Relaxed crystal structures

CaBi3 (Pm-3m), relaxed in r2SCAN:
{"group": "Pm-3m", "cell": {"a": 4.971}, "sites": [["Ca", "1a", 0, 0, 0], ["Bi", "3c", 0, 0.5, 0.5]]}

CaBi3 (I4/mmm), relaxed in r2SCAN:
{"group": "I4/mmm", "cell": {"a": 4.712, "c": 11.144}, "sites": [["Ca", "2a", 0, 0, 0], ["Bi", "2b", 0, 0, 0.5], ["Bi", "4d", 0, 0.5, 0.25]]}

Ca2Bi5 (P4/mbm), relaxed in r2SCAN:
{"group": "P4/mbm", "cell": {"a": 11.187, "c": 3.579}, "sites": [["Ca", "4h", 0.178, 0.678, 0.5], ["Bi", "2d", 0, 0.5, 0], ["Bi", "8i", 0.0662, 0.2067, 0]]}

CaBi3 (P63/mmc), relaxed in r2SCAN:
{"group": "P6_3/mmc", "cell": {"a": 6.893, "c": 6.094}, "sites": [["Ca", "2c", "1/3", "2/3", 0.25], ["Bi", "6h", 0.8229, 0.6458, 0.25]]}

BaBi3 (P63/mmc), relaxed in r2SCAN:
{"group": "P6_3/mmc", "cell": {"a": 7.278, "c": 6.612}, "sites": [["Ba", "2c", "1/3", "2/3", 0.25], ["Bi", "6h", 0.8093, 0.6186, 0.25]]}

CaBi3 (Pmma), relaxed in r2SCAN:
{"group": "Pmma", "cell": {"a": 4.489, "b": 4.643, "c": 12.261}, "sites": [["Ca", "2e", 0.25, 0, 0.1365], ["Bi", "2f", 0.25, 0.5, 0.9035], ["Bi", "2f", 0.25, 0.5, 0.3333], ["Bi", "2e", 0.25, 0, 0.6038]]}

CaBi3 (Cmcm), relaxed in r2SCAN:
{"group": "Cmcm", "cell": {"a": 4.798, "b": 23.603, "c": 4.526}, "sites": [["Ca", "4c", 0, 0.0712, 0.25], ["Bi", "4c", 0, 0.4496, 0.25], ["Bi", "4c", 0, 0.6822, 0.25], ["Bi", "4c", 0, 0.8161, 0.25]]}

CaBi3 (Fm-3m), relaxed in r2SCAN:
{"group": "Fm-3m", "cell": {"a": 7.966}, "sites": [["Ca", "4a", 0, 0, 0], ["Bi", "4b", 0.5, 0.5, 0.5], ["Bi", "8c", 0.25, 0.25, 0.25]]}
